Relaxed structures: MgAgAlSe3

A uniaxial stress strained MgAgAlSe3 along [010]. Positive strain is tensile. Indices refer to the conventional cell of the ordered crystal (Cm). The atoms and the rest of the lattice relaxed, so that the only stress is the imposed one.

MgAgAlSe3 (Cm), relaxed in HSE06 (VASP):
{"group": "Cm", "cell": {"a": 13.779, "b": 4.062, "c": 6.03, "beta": 115.78}, "sites": [["Ag", "2a", 0.4995, 0.5, 0.9941], ["Al", "2a", 0.3391, 0, 0.3223], ["Mg", "2a", 0.1713, 0.5, 0.6736], ["Se", "2a", 0.1826, 0, 0.9391], ["Se", "2a", 0.3308, 0.5, 0.5477], ["Se", "2a", 0.4989, 0, 0.2773]]}

MgAgAlSe3 (Cm), -1% uniaxial strain along [010], relaxed in HSE06 (VASP):
{"group": "Cm", "cell": {"a": 13.798, "b": 4.022, "c": 6.065, "beta": 115.91}, "sites": [["Ag", "2a", 0.0004, 0, 0.0078], ["Al", "2a", 0.1608, 0.5, 0.6778], ["Mg", "2a", 0.3289, 0, 0.3273], ["Se", "2a", 0.0012, 0.5, 0.7219], ["Se", "2a", 0.1693, 0, 0.4514], ["Se", "2a", 0.3173, 0.5, 0.0598]]}

MgAgAlSe3 (Cm), -1% uniaxial strain along [010], relaxed in PBEsol (GPAW):
{"group": "Cm", "cell": {"a": 13.679, "b": 4.021, "c": 6.0, "beta": 115.81}, "sites": [["Ag", "2a", 0.0014, 0, 0.0073], ["Al", "2a", 0.1602, 0.5, 0.6774], ["Mg", "2a", 0.3288, 0, 0.3266], ["Se", "2a", 0.0003, 0.5, 0.7306], ["Se", "2a", 0.1664, 0, 0.4449], ["Se", "2a", 0.3207, 0.5, 0.0591]]}

MgAgAlSe3 (Cm), -1% uniaxial strain along [010], relaxed in r2SCAN (VASP):
{"group": "Cm", "cell": {"a": 13.76, "b": 4.015, "c": 6.049, "beta": 115.82}, "sites": [["Ag", "2a", 0.0008, 0, 0.0094], ["Al", "2a", 0.1606, 0.5, 0.6773], ["Mg", "2a", 0.329, 0, 0.327], ["Se", "2a", 0.0008, 0.5, 0.7227], ["Se", "2a", 0.1691, 0, 0.4502], ["Se", "2a", 0.3175, 0.5, 0.0594]]}

MgAgAlSe3 (Cm), -2% uniaxial strain along [010], relaxed in HSE06 (VASP):
{"group": "Cm", "cell": {"a": 13.816, "b": 3.981, "c": 6.1, "beta": 116.04}, "sites": [["Ag", "2a", 0.0002, 0, 0.0094], ["Al", "2a", 0.1608, 0.5, 0.6779], ["Mg", "2a", 0.329, 0, 0.3282], ["Se", "2a", 0.0012, 0.5, 0.7211], ["Se", "2a", 0.1694, 0, 0.4506], ["Se", "2a", 0.3172, 0.5, 0.0587]]}

MgAgAlSe3 (Cm), -2% uniaxial strain along [010], relaxed in PBEsol (GPAW):
{"group": "Cm", "cell": {"a": 13.702, "b": 3.981, "c": 6.036, "beta": 115.94}, "sites": [["Ag", "2a", 0.4988, 0.5, 0.9908], ["Al", "2a", 0.3399, 0, 0.3225], ["Mg", "2a", 0.171, 0.5, 0.6724], ["Se", "2a", 0.1795, 0, 0.9421], ["Se", "2a", 0.3334, 0.5, 0.5559], ["Se", "2a", 0.4996, 0, 0.2704]]}

MgAgAlSe3 (Cm), -2% uniaxial strain along [010], relaxed in r2SCAN (VASP):
{"group": "Cm", "cell": {"a": 13.781, "b": 3.975, "c": 6.083, "beta": 115.94}, "sites": [["Ag", "2a", 0.0005, 0, 0.0113], ["Al", "2a", 0.1605, 0.5, 0.6772], ["Mg", "2a", 0.3293, 0, 0.328], ["Se", "2a", 0.0009, 0.5, 0.722], ["Se", "2a", 0.1692, 0, 0.4492], ["Se", "2a", 0.3173, 0.5, 0.0582]]}

MgAgAlSe3 (Cm), -3% uniaxial strain along [010], relaxed in HSE06 (VASP):
{"group": "Cm", "cell": {"a": 13.834, "b": 3.941, "c": 6.133, "beta": 116.17}, "sites": [["Ag", "2a", 0.4999, 0.5, 0.9889], ["Al", "2a", 0.3393, 0, 0.322], ["Mg", "2a", 0.1708, 0.5, 0.671], ["Se", "2a", 0.1829, 0, 0.9424], ["Se", "2a", 0.3305, 0.5, 0.5502], ["Se", "2a", 0.4987, 0, 0.2797]]}

MgAgAlSe3 (Cm), -3% uniaxial strain along [010], relaxed in PBEsol (GPAW):
{"group": "Cm", "cell": {"a": 13.723, "b": 3.94, "c": 6.071, "beta": 116.06}, "sites": [["Ag", "2a", 0.0011, 0, 0.0111], ["Al", "2a", 0.16, 0.5, 0.6776], ["Mg", "2a", 0.3292, 0, 0.3285], ["Se", "2a", 0.0005, 0.5, 0.7287], ["Se", "2a", 0.1667, 0, 0.4431], ["Se", "2a", 0.3203, 0.5, 0.0568]]}

MgAgAlSe3 (Cm), -3% uniaxial strain along [010], relaxed in r2SCAN (VASP):
{"group": "Cm", "cell": {"a": 13.8, "b": 3.934, "c": 6.117, "beta": 116.07}, "sites": [["Ag", "2a", 0.4996, 0.5, 0.987], ["Al", "2a", 0.3395, 0, 0.3226], ["Mg", "2a", 0.1705, 0.5, 0.6711], ["Se", "2a", 0.1829, 0, 0.9429], ["Se", "2a", 0.3306, 0.5, 0.5516], ["Se", "2a", 0.499, 0, 0.2788]]}

MgAgAlSe3 (Cm), -3% uniaxial strain along [010], other dimensions held, relaxed in HSE06 (VASP):
{"group": "Cm", "cell": {"a": 13.779, "b": 3.941, "c": 6.031, "beta": 115.78}, "sites": [["Ag", "2a", 0.0001, 0, 0.9876], ["Al", "2a", 0.3396, 0, 0.323], ["Mg", "2a", 0.1703, 0.5, 0.6703], ["Se", "2a", 0.183, 0, 0.9426], ["Se", "2a", 0.3305, 0.5, 0.552], ["Se", "2a", 0.4987, 0, 0.2786]]}

MgAgAlSe3 (Cm), -3% uniaxial strain along [010], other dimensions held, relaxed in PBEsol (GPAW):
{"group": "Cm", "cell": {"a": 13.658, "b": 3.94, "c": 5.963, "beta": 115.67}, "sites": [["Ag", "2a", 0.0008, 0, 0.0121], ["Al", "2a", 0.1598, 0.5, 0.6766], ["Mg", "2a", 0.3298, 0, 0.3291], ["Se", "2a", 0.0004, 0.5, 0.7295], ["Se", "2a", 0.1669, 0, 0.4419], ["Se", "2a", 0.3201, 0.5, 0.0567]]}

MgAgAlSe3 (Cm), -3% uniaxial strain along [010], other dimensions held, relaxed in r2SCAN (VASP):
{"group": "Cm", "cell": {"a": 13.744, "b": 3.934, "c": 6.014, "beta": 115.68}, "sites": [["Ag", "2a", 0.4999, 0.5, 0.9858], ["Al", "2a", 0.3398, 0, 0.3235], ["Mg", "2a", 0.17, 0.5, 0.6705], ["Se", "2a", 0.183, 0, 0.9431], ["Se", "2a", 0.3306, 0.5, 0.5533], ["Se", "2a", 0.4991, 0, 0.2779]]}
